Relaxed structures: amorphous Ge52Zr30Ta18 oxide

A learned potential made each cell by melting and quenching, and DFT then relaxed it at 0 K.

A cell of the glass, with its volume free (Ge17O69Ta6Zr10), relaxed in r2SCAN+rVV10:
102
Lattice="11.3275 0 0 0 11.3275 0 0 0 11.3275" pbc="T T T"
O 3.314 10.275 0.017
O 4.637 3.729 0.108
Ge 1.937 11.305 0.129
Ta 6.116 2.45 0.441
O 3.821 6.555 0.615
Ge 8.601 0.045 0.725
O 7.865 1.604 0.69
O 0.593 9.982 0.657
Ge 3.874 4.894 1.1
Ge 7.596 6.334 1.328
O 2.276 4.236 1.507
Ge 1.892 2.429 1.581
O 0.61 7.011 1.597
O 7.61 10.234 1.56
O 10.071 0.266 1.748
O 6.964 4.705 1.684
O 9.325 6.352 1.681
O 1.677 0.486 1.816
O 0.172 2.724 1.841
O 5.615 2.372 2.321
O 4.624 9.267 2.402
O 6.809 7.377 2.461
Ge 10.499 7.222 2.609
Ta 0.343 10.313 2.609
Ge 10.576 1.634 2.803
O 4.436 5.017 2.798
O 10.322 8.992 2.788
Zr 6.588 9.273 2.944
O 2.939 2.371 3.074
O 1.775 9.287 3.253
O 9.253 2.474 3.467
Zr 6.36 4.298 3.588
Ge 3.458 9.72 3.567
O 0.095 0.442 3.828
Zr 2.889 4.2 3.897
O 0.859 4.491 3.857
Zr 4.797 1.327 4.018
O 3.28 0.018 4.097
O 8.216 4.785 4.202
O 10.692 6.739 4.276
O 5.832 10.88 4.271
O 6.751 2.372 4.558
O 8.785 0.104 4.676
O 2.102 6.836 4.714
O 7.516 8.891 4.717
Ge 8.356 1.769 4.823
O 5.811 5.879 4.915
O 4.521 3.256 4.966
O 4.031 8.862 5.093
Ta 0.605 5.666 5.258
Ge 8.368 10.05 5.69
O 2.298 4.409 5.829
Ge 8.798 4.424 5.78
Ge 2.806 7.858 5.949
O 4.851 1.054 6.207
O 8.902 2.699 6.201
O 10.448 4.813 6.255
O 9.875 9.402 6.278
Zr 5.406 10.227 6.305
Ta 5.799 6.31 6.701
O 1.72 8.979 6.672
Ge 4.893 2.76 6.792
O 7.575 5.21 6.798
O 3.756 6.74 6.93
O 7.23 10.695 6.863
O 4.75 4.632 7.136
O 6.047 8.135 7.099
O 1.225 6.052 7.219
O 1.226 0.823 7.462
O 6.412 2.799 7.749
Ta 2.804 4.905 7.682
O 10.255 6.937 7.813
Ge 9.933 8.608 7.839
O 4.061 10.053 7.808
O 3.393 2.891 7.854
Zr 1.891 10.439 8.05
O 1.232 3.892 8.541
Zr 10.899 5.229 8.495
O 8.426 8.657 8.642
Ta 7.262 4.233 8.703
O 9.131 4.23 8.735
O 6.369 5.966 8.721
O 11.201 9.569 8.665
Zr 1.893 1.972 8.94
O 3.189 0.5 9.146
O 3.222 5.71 9.359
Zr 6.779 8.041 9.489
O 4.592 8.277 9.827
Zr 4.691 10.568 9.925
O 6.523 9.94 10.014
O 0.884 11.272 9.972
O 6.982 3.57 10.393
O 0.012 5.696 10.355
Ge 3.386 7.155 10.356
O 1.791 7.902 10.398
Ge 10.856 9.96 10.436
O 9.396 10.922 10.556
O 10.369 8.286 10.83
O 5.337 1.037 10.932
O 7.342 6.942 11.051
O 2.153 1.875 11.187
Ge 0.353 7.169 11.188

A cell of the glass, with its volume free (Ge17O69Ta6Zr10), relaxed in r2SCAN+rVV10:
102
Lattice="11.1053 0 0 0 11.1053 0 0 0 11.1053" pbc="T T T"
Ge 3.13 2.877 0.048
O 1.796 3.943 0.063
O 4.886 8.04 0.122
O 9.889 2.393 0.166
O 2.568 7.289 0.696
O 11.003 8.765 0.72
Zr 11.021 3.859 0.753
O 3.035 10.35 0.813
O 4.815 5.485 0.888
Zr 8.054 2.634 1.006
Ge 0.829 7.353 1.197
O 7.727 7.938 1.203
O 7.074 0.643 1.258
Ge 10.143 10.159 1.297
O 8.963 4.481 1.396
O 3.575 2.079 1.526
O 11.022 5.863 1.47
Ge 4.117 6.967 1.551
O 6.231 3.308 1.865
O 0.136 0.233 1.982
Ge 3.709 10.263 2.414
O 0.215 3.038 2.526
O 4.282 8.523 2.542
O 8.893 9.93 2.516
O 8.869 1.607 2.777
Ta 5.004 2.374 2.816
O 4.976 0.306 2.865
O 9.69 7.559 2.929
O 1.272 7.785 2.928
Ge 10.618 1.51 3.031
Ta 9.29 5.516 3.01
Ge 8.021 8.27 2.957
Zr 7.246 0.102 3.248
O 3.608 6.214 3.152
O 7.583 6.432 3.411
O 6.666 9.3 3.416
O 2.628 10.018 3.72
O 4.001 3.562 3.791
O 8.728 4.075 4.052
O 6.44 1.895 4.192
Ge 0.026 7.546 4.197
O 10.652 5.835 4.367
Zr 3.221 8.147 4.381
Ge 4.391 5.201 4.477
O 0.03 1.054 4.638
O 6.043 4.623 4.965
O 10.603 8.995 5.042
O 8.397 11.034 4.957
O 4.982 6.938 5.073
O 8.164 8.124 5.219
Zr 7.582 3.188 5.428
O 1.533 7.309 5.351
Zr 6.93 6.523 5.536
O 3.148 5.151 5.717
O 3.865 9.33 5.849
Ta 9.058 9.696 5.971
O 9.443 2.317 6.324
O 1.435 2.797 6.333
Ta 0.354 1.279 6.484
O 7.953 5.031 6.53
O 1.8 0.1 6.945
Ge 2.586 3.994 6.899
Ge 1.351 6.74 7.022
O 10.268 10.743 7.124
O 4.591 0.638 7.258
O 7.612 9.75 7.299
O 7.098 2.4 7.364
O 10.775 7.055 7.442
Ta 3.509 10.319 7.367
O 6.882 7.114 7.577
O 3.894 3.231 7.685
O 1.545 5.145 7.733
O 2.348 7.913 7.833
Ge 8.898 2.298 8.029
Ge 6.503 8.734 8.141
O 4.797 8.932 8.315
O 10.814 1.658 8.368
Zr 5.396 2.299 8.605
Zr 7.928 5.396 8.574
O 8.533 0.72 8.862
O 9.086 3.806 8.867
O 6.174 4.376 8.883
O 10.232 9.128 9.042
Ge 10.599 7.429 9.176
Ta 10.297 10.978 9.221
O 2.816 9.946 9.285
O 3.964 6.099 9.371
O 5.409 0.519 9.644
O 9.204 6.564 9.67
Zr 3.077 7.783 9.7
O 7.067 9.062 9.843
O 2.828 1.592 9.978
O 0.954 7.179 10.13
Ge 5.182 5.159 10.217
O 6.722 6.222 10.274
O 0.662 0.014 10.39
Zr 7.136 0.225 10.411
O 7.183 2.271 10.354
O 4.592 3.437 10.387
Ge 2.395 0.005 10.503
Ge 6.631 7.797 11.029
O 9.264 10.716 10.951

A cell of the glass, with its volume free (Ge17O69Ta6Zr10), relaxed in r2SCAN+rVV10:
102
Lattice="11.1138 0 0 0 11.1138 0 0 0 11.1138" pbc="T T T"
Ge 2.034 8.052 0.121
O 6.465 3.657 0.186
O 3.741 7.214 0.395
O 8.615 10.48 0.38
O 0.32 8.931 0.472
O 1.482 3.43 0.59
O 9.968 4.597 0.658
O 2.992 9.51 0.664
O 5.384 10.176 0.683
Ge 6.955 11.03 0.692
O 1.361 6.549 0.824
Zr 2.786 5.145 0.962
Ge 9.859 0.445 1.094
Zr 3.446 0.502 1.127
O 6.149 7.588 1.207
Ge 4.605 8.587 1.199
O 4.642 2.046 1.255
O 4.864 5.039 1.522
Ge 5.584 3.408 1.716
O 9.374 1.921 1.848
O 8.326 6.33 1.93
O 1.722 1.135 2.09
Ta 10.089 5.606 2.192
Ge 0.045 8.982 2.25
Ge 1.296 2.909 2.32
O 7.009 0.486 2.362
O 10.432 10.568 2.455
Ge 7.241 7.472 2.624
O 2.926 3.69 2.755
O 0.625 4.646 2.835
O 10.608 7.429 2.757
O 4.233 8.65 2.89
O 8.061 9.008 2.91
O 6.599 3.212 3.092
O 1.535 9.358 3.151
O 3.744 0.494 3.332
O 9.346 4.304 3.349
O 2.721 6.419 3.362
Zr 8.347 2.403 3.532
Ge 7.489 10.472 3.717
O 0.49 2.269 3.815
Zr 1.647 0.442 4.212
Ge 2.957 4.824 4.157
O 6.779 6.799 4.165
Ta 2.825 8.192 4.191
O 4.688 4.902 4.409
O 6.013 9.875 4.428
O 8.404 0.587 4.499
Ge 4.612 10.897 4.681
Zr 10.917 4.012 4.874
Ge 5.442 6.283 5.136
O 3.144 10.008 5.143
O 9.027 3.037 5.421
O 1.85 4.419 5.396
O 10.385 5.862 5.354
O 4.319 7.657 5.419
O 0.231 10.916 5.407
O 1.545 7.852 5.52
O 5.388 0.928 5.738
O 2.419 1.549 5.759
O 9.023 9.591 6.182
O 0.073 3.005 6.661
O 4.381 3.518 6.665
O 8.238 7.046 6.842
Ge 10.359 10.594 6.794
O 5.643 6.086 6.86
Ge 9.809 6.306 6.902
Ge 5.346 2.126 6.967
Ge 1.649 2.332 7.102
Ge 8.057 8.708 7.344
O 6.343 8.983 7.285
O 7.038 2.493 7.448
Zr 9.177 2.711 7.428
Zr 1.789 8.192 7.468
O 9.575 0.81 7.591
O 3.131 6.554 7.686
Ta 4.889 7.796 7.663
O 10.989 7.249 7.767
O 3.56 9.11 7.77
O 9.46 4.874 7.886
O 0.249 9.695 7.96
Zr 3.813 4.709 8.2
O 1.111 1.17 8.351
O 2.272 3.383 8.401
O 5.012 1.758 8.672
O 8.748 8.953 8.928
O 5.689 4.4 9.054
O 8.368 3.121 9.405
O 5.353 7.21 9.36
Ta 6.507 2.672 9.544
O 10.843 3.416 9.574
O 1.587 8.105 9.558
Zr 10.548 8.451 9.572
Ta 9.42 4.869 9.939
Ta 1.014 2.065 10.018
O 10.192 6.583 10.059
O 3.587 4.936 10.291
O 7.73 5.65 10.287
O 6.76 1.095 10.58
O 2.643 1.252 10.644
Zr 5.781 5.73 10.73
O 10.97 0.849 10.913

A cell of the glass, with its volume free (Ge17O67Ta6Zr9), relaxed in r2SCAN+rVV10:
99
Lattice="11.1648 0 0 0 11.1648 0 0 0 11.1648" pbc="T T T"
O 5.221 0.459 0.089
Ge 6.946 0.774 0.1
O 11.044 1.922 0.206
O 10.929 6.878 0.207
O 6.519 7.987 0.328
Ge 3.719 1.301 0.35
O 3.873 6.79 0.513
O 7.393 2.337 0.645
Zr 7.63 4.296 0.614
Ge 9.159 9.727 0.922
O 2.663 0.051 1.001
O 7.75 10.724 1.073
O 9.835 4.356 1.218
Ta 1.318 9.993 1.254
O 10.642 10.436 1.514
Ge 10.663 2.845 1.635
O 1.816 5.715 1.581
O 3.794 2.366 1.716
O 7.942 6.056 1.707
O 1.921 8.298 1.675
O 8.819 8.311 1.881
Ge 3.518 6.167 2.098
Zr 9.943 6.294 2.185
Ta 6.89 7.652 2.236
O 1.072 3.29 2.331
O 5.468 8.993 2.538
O 5.488 6.297 2.562
O 7.136 3.866 2.798
O 9.708 2.203 2.948
O 3.73 4.623 2.929
Ta 2.654 2.881 3.189
O 11.103 7.451 3.271
Ge 1.51 8.088 3.494
O 1.59 9.882 3.507
O 3.093 7.111 3.598
O 9.701 5.159 3.789
O 2.04 1.296 3.904
Zr 5.608 4.611 3.863
Zr 8.679 3.551 4.126
O 7.416 7.855 4.055
Ge 5.236 9.602 4.118
O 4.373 11.14 4.069
O 9.318 10.455 4.185
O 4.933 2.772 4.314
O 7.828 1.697 4.969
O 2.419 3.71 5.002
O 6.585 10.324 4.972
Zr 2.512 10.892 5.112
O 7.15 4.753 5.236
Zr 5.762 1.158 5.255
O 1.688 7.847 5.342
O 4.1 8.917 5.319
Ta 9.539 0.663 5.362
O 4.965 6.191 5.507
Ge 3.481 7.247 5.533
Zr 8.297 9.068 5.476
O 10.228 2.714 5.61
O 9.863 7.935 5.822
O 0.273 0.197 5.966
O 3.619 1.252 6.104
O 0.341 5.248 6.242
Ge 3.084 2.871 6.375
Ta 6.858 6.061 6.641
Ge 0.153 3.602 6.665
Zr 0.177 7.158 6.729
O 8.809 10.817 6.681
O 7.139 7.866 6.755
O 2.36 10.28 7.037
O 4.472 3.659 7.054
O 6.025 0.941 7.178
O 2.799 6.868 7.217
O 8.593 5.493 7.286
O 1.625 2.883 7.423
Ge 0.779 10.717 7.592
O 7.934 2.852 7.729
O 0.158 9.095 8.035
O 6.046 5.414 8.183
O 10.528 3.514 8.282
Ge 8.882 4.176 8.412
Ge 6.817 1.727 8.468
O 10.643 6.784 8.608
Ge 4.941 4.131 8.688
O 0.404 0.704 8.802
Ge 3.28 6.639 8.883
O 3.532 4.937 9.331
O 4.736 7.503 9.304
O 5.68 2.747 9.431
O 7.515 0.607 9.604
Zr 0.924 2.436 9.734
O 1.824 7.013 9.834
Ta 10.972 8.202 9.802
O 8.551 4.515 10.034
O 2.83 1.969 10.175
O 0.992 4.34 10.379
O 9.443 9.081 10.443
O 1.034 9.466 10.632
Ge 5.414 6.845 10.816
O 5.998 5.191 10.913
Ge 1.236 5.853 11.118

A cell of the glass, with its volume free (Ge17O69Ta6Zr10), relaxed in r2SCAN+rVV10:
102
Lattice="11.086 0 0 0 11.086 0 0 0 11.086" pbc="T T T"
O 9.836 10.998 0.045
O 0.154 6 0.13
Ge 7.193 0.885 0.171
O 7.526 3.828 0.492
O 4.387 4.506 0.478
Ge 9.428 6.828 0.453
Zr 4.636 10.121 0.575
O 1.282 1.066 0.732
O 5.506 1.081 0.717
O 2.856 8.958 0.817
Ge 2.764 4.067 1.236
O 8.068 7.753 1.207
O 8.148 1.338 1.558
O 0.657 4.077 1.581
O 0.823 7.679 1.761
Ge 8.04 3.042 1.971
O 5.305 8.843 1.972
O 3.66 0.061 2.128
Ge 0.564 5.826 2.138
O 9.825 6.235 2.12
O 3.113 2.594 2.21
O 2.508 5.564 2.21
Ge 2.085 8.728 2.383
Ta 1.703 0.925 2.617
Zr 4.863 1.631 2.736
O 6.418 3.169 2.751
O 1.198 10.158 2.927
O 9.289 3.63 2.954
Zr 8.229 7.496 3.155
O 0.165 1.683 3.295
O 6.259 10.984 3.292
O 7.409 5.783 3.433
O 4.698 5.13 3.579
Ge 5.44 9.347 3.634
O 2.897 7.905 3.663
O 9.053 9.885 3.789
Ge 6.291 4.581 3.928
O 0.813 5.93 3.931
O 8.368 1.531 4.325
Ge 7.746 11.029 4.301
O 2.491 1.08 4.396
Zr 2.968 5.63 4.422
O 6.765 8.462 4.391
O 9.815 7.442 4.536
Zr 9.98 2.595 4.557
O 4.971 2.071 4.667
O 2.264 3.81 4.721
O 4.188 9.829 4.735
Ta 10.407 9.38 5.172
O 6.746 3.85 5.439
O 9.959 4.46 5.35
O 1.041 8.541 5.381
Ge 2.886 8.759 5.411
Ge 2.151 2.319 5.604
Ta 10.765 6.058 5.561
O 3.676 7.177 5.778
O 7.152 10.739 5.894
O 10.835 11.027 5.937
O 0.452 2.279 6.163
O 4.512 4.787 6.247
Ta 5.158 2.962 6.286
O 1.429 5.837 6.44
O 9.27 8.983 6.515
O 3.404 2.301 6.818
O 6.877 6.778 6.852
O 2.763 9.814 6.913
Zr 7.229 9.009 6.963
O 9.128 1.796 7.177
O 9.86 6.398 7.193
Ge 10.737 0.992 7.409
Zr 4.891 6.47 7.383
O 6.207 2.023 7.545
O 5.3 8.729 7.458
Ge 7.682 1.251 8.038
Zr 8.222 6.169 8.238
Ge 3.77 9.226 8.209
Ta 1.757 5.981 8.332
O 3.296 7.515 8.322
O 7.488 10.621 8.367
O 7.982 4.147 8.528
O 3.493 5.001 8.542
O 0.74 1.492 8.721
O 10.129 10.793 8.651
O 0.774 7.484 8.805
O 8.032 8.147 8.789
O 0.586 4.704 8.981
O 5.597 6.186 9.373
O 4.146 10.006 9.707
O 7.796 1.8 9.809
Zr 8.816 9.705 9.866
Ge 8.52 3.827 10.143
O 1.248 9.92 10.084
Ge 4.156 5.512 10.158
Ta 0.34 0.405 10.287
O 8.791 5.74 10.279
O 2.61 6.414 10.459
O 10.105 3.158 10.578
O 2.108 3.584 10.734
Ge 0.45 4.217 10.744
Zr 1.214 7.963 10.688
O 10.133 8.265 10.733
O 7.069 10.251 10.975

A cell of the glass, with its volume free (Ge17O69Ta6Zr10), relaxed in r2SCAN+rVV10:
102
Lattice="11.1103 0 0 0 11.1103 0 0 0 11.1103" pbc="T T T"
O 7.587 6.543 0.16
Ge 5.829 6.553 0.217
Ta 0.958 7.363 0.306
O 3.73 10.833 0.332
O 9.242 3.561 0.519
Ge 2.109 4.013 0.583
O 2.325 8.64 0.722
O 5.165 4.98 0.829
O 1.681 5.705 0.862
O 9.937 1.078 1.035
O 8.504 9.268 1.009
Ta 8.282 11.045 1.117
O 5.21 7.822 1.186
O 0.955 2.786 1.256
O 1.203 10.833 1.368
Zr 9.146 7.395 1.638
O 5.39 2.668 1.707
O 11.093 7.933 1.787
O 3.157 3.81 2.039
O 6.705 0.327 2.07
Ta 8.588 4.044 2.194
Ge 0.005 0.529 2.317
Zr 3.043 9.912 2.285
Ge 4.938 4.361 2.57
O 9.457 5.576 2.552
O 3.689 0.825 2.831
O 6.837 4.4 2.761
O 7.22 7.463 2.839
Ge 5.388 1.227 2.855
Ge 5.416 7.666 2.977
O 9.593 10.812 2.987
O 4.562 6.067 3.129
O 4.639 9.202 3.23
O 9.431 2.753 3.301
O 0.698 1.35 3.631
Zr 2.312 2.621 3.594
O 9.392 8.058 3.674
O 1.828 9.374 3.698
O 4.302 3.811 4.183
Ge 9.408 9.659 4.34
O 5.935 1.454 4.484
O 1.333 4.059 4.495
Ge 7.654 7.638 4.611
O 5.845 7.303 4.847
O 0.155 6.638 4.867
Ge 9.482 2.653 5.05
O 7.834 9.393 5.112
Zr 1.45 8.107 5.185
O 2.789 1.704 5.282
Zr 4.503 5.642 5.252
O 2.958 6.887 5.29
O 7.828 3.068 5.427
O 10.754 9.773 5.465
Ge 0.441 5.091 5.557
O 8.353 6.412 5.606
O 9.752 1.09 5.694
O 10.063 4.109 5.879
O 6.034 4.691 6.116
Ta 6.362 1.932 6.331
Zr 7.885 4.862 6.699
Ge 10.648 11.06 6.716
O 3.686 10.573 6.756
O 7.016 0.353 6.952
Ta 2.857 1.262 7.061
O 1.076 5.365 7.148
O 1.38 8.573 7.144
O 1.071 0.479 7.212
O 4.72 1.998 7.155
O 5.053 8.124 7.411
O 3.991 5.523 7.575
O 2.273 2.963 7.731
O 7.24 2.959 7.849
Ge 4.162 9.494 8.01
O 9.594 10.566 7.978
O 10.136 7.322 8.117
O 6.927 6.14 8.166
Ge 5.245 6.588 8.232
Zr 2.277 4.709 8.549
Ge 0.65 7.8 8.49
Zr 7.719 10.441 8.63
O 8.91 4.818 8.685
O 5.457 10.392 9.025
O 7.742 8.589 9.092
O 3.034 0.715 9.154
O 2.991 9.163 9.223
Ge 8.066 3.398 9.344
Zr 8.689 6.837 9.369
O 9.399 2.26 9.45
O 1.507 6.58 9.469
O 4.828 6.645 9.912
Ge 4.516 0.406 10.042
O 0.484 8.873 9.971
O 0.558 0.918 10.121
O 0.942 3.841 10.101
O 5.542 1.759 10.273
O 6.805 3.934 10.442
Zr 1.851 10.399 10.394
O 7.834 0.221 10.473
O 3.489 3.702 10.456
Ta 10.846 2.432 10.716
O 10.097 6.85 10.911
Ge 5.214 3.329 11.016
